Relaxed point defects in CdZnTe2 (I-42d)

Each is one defect in a periodic cell, named by the atoms that it adds and removes. Nearby atoms may have rearranged, and its site needn't be the most stable one. Unless it was free, the lattice is the bulk crystal's, which may come from another functional.

One interstitial H atom (Cd12HTe24Zn12, charge +1), loosely relaxed in r2SCAN:
49
Lattice="3.1778 -9.5334 -6.2798 3.1778 9.5334 -6.2798 9.5334 -3.1778 6.2798" pbc="T T T"
Cd 6.362 -3.16 -9.466
Zn 9.612 -0.136 -9.288
Cd 6.247 3.313 -9.296
Te 4.718 -4.871 -7.891
Te 7.931 -1.494 -7.796
Te 4.755 1.418 -7.837
Zn 6.683 -5.963 -6.633
Cd 3.168 -3.126 -6.259
Zn 6.363 0.01 -6.272
Zn 12.72 -0.009 -6.273
Cd 9.544 3.175 -6.265
Zn 6.354 6.361 -6.272
Cd 9.587 -3.192 -6.247
H 5.706 -7.35 -5.496
Te 14.102 -4.785 -4.708
Te 7.814 -4.748 -4.655
Te 4.917 -1.56 -4.706
Te 11.288 -1.572 -4.698
Te 7.804 1.586 -4.72
Te 4.924 4.767 -4.721
Te 4.677 -8.19 -4.438
Cd 3.145 0.013 -3.161
Zn 6.392 3.194 -3.182
Cd 9.567 -6.397 -3.127
Zn 12.696 -3.173 -3.141
Zn 6.332 -3.129 -3.135
Cd 9.536 0.009 -3.134
Te 11.122 -10.956 -1.582
Te 7.955 -8.103 -1.552
Te 11.11 -4.605 -1.579
Te 1.603 -1.753 -1.586
Te 7.94 -1.729 -1.574
Te 4.808 1.729 -1.614
Te 11.133 1.748 -1.58
Te 7.949 4.611 -1.58
Te 4.795 -4.586 -1.546
Cd 12.607 6.252 -0.097
Zn 9.517 -3.179 -0.017
Cd 6.376 -0.001 0.026
Cd 12.707 0.009 -0.004
Zn 9.53 3.162 -0.028
Te 10.964 -1.591 1.541
Te 10.96 -7.92 1.551
Te 8.101 -4.758 1.564
Te 4.619 -1.59 1.567
Te 8.116 1.585 1.563
Zn 9.523 -6.346 3.127
Cd 6.362 -3.183 3.134
Zn 9.536 -0.036 3.103

One interstitial H atom (Cd24HTe48Zn24, charge -1), loosely relaxed in r2SCAN:
97
Lattice="-9.5334 -9.5334 -6.2798 9.5334 -9.5334 -6.2798 6.3556 -6.3556 12.5595" pbc="T T T"
Cd 0.074 -18.988 -12.468
Te 1.885 -17.364 -11.103
Cd 0.074 -15.969 -9.496
Te 1.567 -20.488 -7.859
Te 1.56 -14.155 -7.853
Te -4.774 -14.122 -7.852
Cd 3.187 -15.879 -6.307
Zn -6.366 -12.667 -6.302
Zn -0.006 -12.722 -6.28
Zn 6.359 -12.711 -6.28
Cd -3.176 -9.539 -6.267
Cd 3.182 -9.526 -6.265
Te 4.899 -20.654 -4.73
Te 1.431 -17.466 -4.726
Te -1.452 -14.294 -4.71
Te 4.931 -14.306 -4.718
Te -4.951 -11.092 -4.708
Te 1.431 -11.128 -4.713
Te 7.795 -11.106 -4.738
Te -1.426 -7.943 -4.714
Te 4.923 -7.921 -4.713
Cd 3.172 -19.062 -3.152
Zn -0.01 -15.889 -3.152
Zn 6.381 -15.92 -3.176
Cd -3.196 -12.679 -3.158
Cd 3.185 -12.72 -3.154
Cd 9.524 -12.696 -3.164
Zn -6.458 -9.459 -3.188
Zn 6.373 -9.523 -3.164
Zn 0.005 -9.532 -3.142
Cd -3.162 -6.39 -3.098
Cd 3.176 -6.334 -3.143
Te 4.748 -23.713 -1.562
Te -1.6 -17.313 -1.577
Te 4.769 -17.322 -1.592
Te 1.589 -14.463 -1.587
Te 7.94 -14.454 -1.6
Te -1.592 -10.95 -1.578
Te 4.771 -10.955 -1.602
Te -4.778 -8.129 -1.562
Te 1.586 -8.083 -1.582
Te 7.946 -8.08 -1.59
Te -1.577 -4.603 -1.567
Zn 3.187 -22.231 -0.02
Cd -0.007 -19.057 -0.006
Cd 6.322 -19.053 0.026
Zn 3.185 -15.896 -0.023
Zn 9.528 -15.85 -0.001
Cd -0.001 -12.708 -0.024
Cd 6.37 -12.698 -0.037
Cd 12.681 -12.709 -0.015
Zn -3.161 -9.513 0.024
Zn 3.182 -9.527 -0.029
Zn 9.518 -9.518 -0.013
Cd -0.022 -6.365 0.019
Cd 6.344 -6.351 -0.014
Te -1.757 -14.294 1.548
Te 4.661 -14.323 1.519
Te 1.78 -11.148 1.512
Te 1.739 -4.736 1.537
Te 4.611 -20.674 1.587
Te 1.748 -17.477 1.558
Te 8.111 -17.479 1.559
Te 10.962 -14.294 1.589
Te 8.094 -11.113 1.566
Te -1.687 -8 1.612
Te 4.597 -7.933 1.565
Zn 3.18 -19.071 3.132
Cd -0.027 -15.895 3.12
Cd 6.367 -15.904 3.132
Cd 12.715 -15.92 3.128
Zn 3.217 -12.754 3.093
Zn -3.245 -12.744 3.115
Zn 9.52 -12.701 3.141
Cd 6.341 -9.531 3.138
Zn 3.166 -6.301 3.121
Zn 9.515 -19.055 3.177
Cd 0.106 -9.647 3.256
Te 1.643 -14.194 4.642
Te 4.769 -17.633 4.707
Te 11.114 -17.626 4.726
Te 7.945 -14.151 4.711
Te -1.735 -11.275 4.685
Te 4.781 -11.295 4.696
Te 11.115 -11.266 4.703
H 1.54 -10.862 4.683
Te 1.595 -7.697 4.708
Te 4.769 -4.905 4.701
Zn 0.693 -11.912 5.549
Cd 3.08 -9.591 6.228
Zn 6.361 -12.705 6.271
Zn 6.329 -6.359 6.282
Te 7.781 -11.107 7.846
Te 4.89 -7.97 7.802
Te 1.447 -11.119 7.967
Zn 6.335 -9.504 9.404
Te 7.912 -8.075 10.985

One interstitial H atom (Cd24HTe48Zn24, atomic moments summing to 0.6 μB), loosely relaxed in r2SCAN:
97
Lattice="-9.5334 -9.5334 -6.2798 9.5334 -9.5334 -6.2798 6.3556 -6.3556 12.5595" pbc="T T T"
Te 1.345 -17.86 -10.58
Cd -0.117 -15.825 -9.29
Te -4.768 -14.133 -7.847
Te 1.604 -14.138 -7.84
Te 1.575 -20.612 -7.735
Cd 3.163 -15.925 -6.279
Zn 6.314 -12.765 -6.272
Zn -6.357 -12.707 -6.272
Zn 0.004 -12.71 -6.27
Cd 9.424 -9.647 -6.313
Cd 3.182 -9.538 -6.272
Te 4.93 -20.664 -4.701
Te 1.419 -17.493 -4.701
Te -1.43 -14.3 -4.705
Te 4.892 -14.343 -4.702
Te 7.718 -11.198 -4.688
Te -4.923 -11.111 -4.709
Te 1.432 -11.122 -4.704
Te 4.929 -7.952 -4.702
Te -1.426 -7.95 -4.707
Cd -3.178 -6.364 -3.156
Cd 3.175 -19.078 -3.141
Zn 0.002 -15.89 -3.135
Zn 6.347 -15.902 -3.127
Cd -3.174 -12.703 -3.143
Cd 3.174 -12.72 -3.143
Cd 9.534 -12.725 -3.137
Zn 0.003 -9.535 -3.134
Zn 6.344 -9.549 -3.124
Cd 3.186 -6.35 -3.144
Zn -6.348 -9.675 -3.003
Te 4.783 -23.668 -1.563
Te -1.58 -17.324 -1.569
Te 4.757 -17.337 -1.566
Te 1.591 -14.461 -1.568
Te 7.954 -14.48 -1.573
Te -1.587 -10.961 -1.566
Te 4.754 -10.977 -1.567
Te -4.77 -8.115 -1.571
Te 1.591 -8.09 -1.579
Te -1.598 -4.606 -1.579
Te 7.873 -8.123 -1.489
Cd 6.367 -19.065 0
Zn -3.156 -15.884 -0.002
Zn 3.177 -15.894 0
Zn 9.529 -15.9 0.018
Cd 0.012 -12.706 -0.005
Cd 6.38 -12.712 -0.025
Zn 9.518 -9.554 0.03
Zn -3.172 -9.533 0.01
Zn 3.178 -9.521 -0.015
Cd 0.005 -6.337 -0.016
Cd 6.312 -6.344 0.045
Te 4.655 -14.314 1.53
Te -1.751 -7.913 1.546
Te 4.606 -20.648 1.568
Te 1.742 -17.478 1.569
Te 8.095 -17.483 1.581
Te -1.734 -14.29 1.562
Te 10.954 -14.345 1.621
Te 1.761 -11.113 1.552
Te 8.093 -11.142 1.593
Te 4.586 -7.951 1.595
Te 1.751 -4.764 1.568
Zn 3.174 -19.056 3.14
Zn 9.541 -19.063 3.133
Cd 0.006 -15.868 3.133
Cd 6.356 -15.894 3.149
Zn -3.154 -12.706 3.139
Zn 3.252 -12.696 3.068
Cd 0.022 -9.483 3.088
Cd 6.36 -9.528 3.143
Cd 12.724 -15.909 3.168
Zn 9.528 -12.725 3.164
Zn 3.171 -6.352 3.155
Te 1.682 -14.13 4.611
Te -1.579 -11.202 4.643
Te 11.118 -17.651 4.726
Te 4.767 -17.638 4.718
Te 7.938 -14.153 4.728
Te 4.777 -11.273 4.707
Te 11.126 -11.289 4.717
Te 1.59 -7.78 4.72
Te 4.783 -4.929 4.709
Zn 0.183 -12.534 6.067
Cd 3.178 -15.868 6.271
Zn 6.352 -12.71 6.285
Zn 12.711 -12.721 6.293
Cd 3.218 -9.5 6.28
Cd 9.537 -9.539 6.279
Cd 3.201 -3.26 6.356
H -0.674 -13.612 6.969
Te 1.481 -11.071 7.84
Te 7.79 -11.122 7.85
Te 4.955 -7.922 7.859
Zn 6.361 -9.534 9.422
Te 7.956 -8.096 10.985
